Monoclinic CrSeBr from first principles

CrSeBr was built from CoTeBr (C2/m; itself a constructed crystal) by replacing Co by Cr, then replacing Te by Se.

How was it computed?
We optimised the atoms and lattice with plane-wave r2SCAN+rVV10 in our DFT code, keeping the symmetry. We then ran the hybrid HSE06 (our DFT code) on the result. For comparison we relaxed it with rVV10 (our DFT code).

Computing times, on virtual CPUs of a shared AMD EPYC server
Method | k-points | One run
r2SCAN+rVV10 (our DFT code) | 8×5×4 | 2.1 min on 1 CPU
r2SCAN+rVV10 (VASP) | 8×5×4 | not given
rVV10 (our DFT code) | 8×5×4 | 84 s on 1 CPU
r2SCAN (VASP) | 8×5×4 | not given
HLE17 (VASP) | 8×5×4 | not given
TPSSh (VASP) | 4×3×3 | not given
HSE06 (our DFT code) | 5×3×3 | 59 s on 2 CPUs
PBEsol+DMFT (w2dynamics) | 10×6×10 | not given
One run is the wall time to compute the 6-atom cell from scratch, at fixed geometry with those k-points, plus any analysis of its bands, orbitals and charges, which differs between methods. Semilocal runs correct the energies, forces and stresses of HSE06 (our DFT code) for a coarse k-mesh, and a single run's time leaves them out. DMFT's k-points and times are for primitive cells, which can have fewer atoms, and one run covers its bands and all the iterations of its loop.

The formation energy's elemental references include the Br2 molecule. The HSE06 k-mesh is coarse, which can put its gap about 0.05 eV off. Bulk CrSeBr was computed with parallel spins. At its relaxed geometry under rVV10, the lower of two antiparallel starts ends within 15 meV per magnetic atom, so the true order is left open.

Where are the atoms?
The crystal is monoclinic (C2/m). Its primitive cell in extended XYZ format, in Å:
6
Lattice="-0.0002 3.6109 -0.0001 2.7159 0 -5.7819 -6.8175 -1.8058 0.2388" pbc="T T T"
Cr -1.38 1.805 -4.131
Cr -2.722 0 -1.412
Br 0.854 1.805 -5.5
Br -4.956 0 -0.043
Se -3.519 1.805 -2.898
Se -0.583 0 -2.646

What does the calculation predict?
Property | Method and value
Band gap (eV) | r2SCAN+rVV10 gives 1.20, HSE06 gives 1.84, rVV10 gives 0.69
Formation energy (eV/atom) | r2SCAN+rVV10 gives −1.052, rVV10 gives −0.747
Spin moment per atom (μB) | r2SCAN+rVV10 gives 1.00, HSE06 gives 1.00, rVV10 gives 1.00
Volume per atom (Å³) | r2SCAN+rVV10 gives 23.33, rVV10 gives 23.69
Bulk modulus (GPa) | rVV10 gives 32

In r2SCAN+rVV10 the valence edge is mainly Se p and Cr d; the conduction edge is mainly Cr d. Dynamical mean-field theory (PBEsol+DMFT in w2dynamics; U = 5.7 eV and J = 0.7 eV on Cr d; a static U of 3 eV on Br p and 3 eV on Se p) describes the paramagnet at 600 K. Such results depend on U and J, and a gap is typically 0.6 eV off. The paramagnet is an insulator, whose states are 61% Cr d just below the gap and 57% just above. It has a gap of about 1.3 eV and unscreened d moments of up to 3.3 μB.

What is known of its stability?
At 0 K, rVV10 finds no imaginary vibration at the zone centre.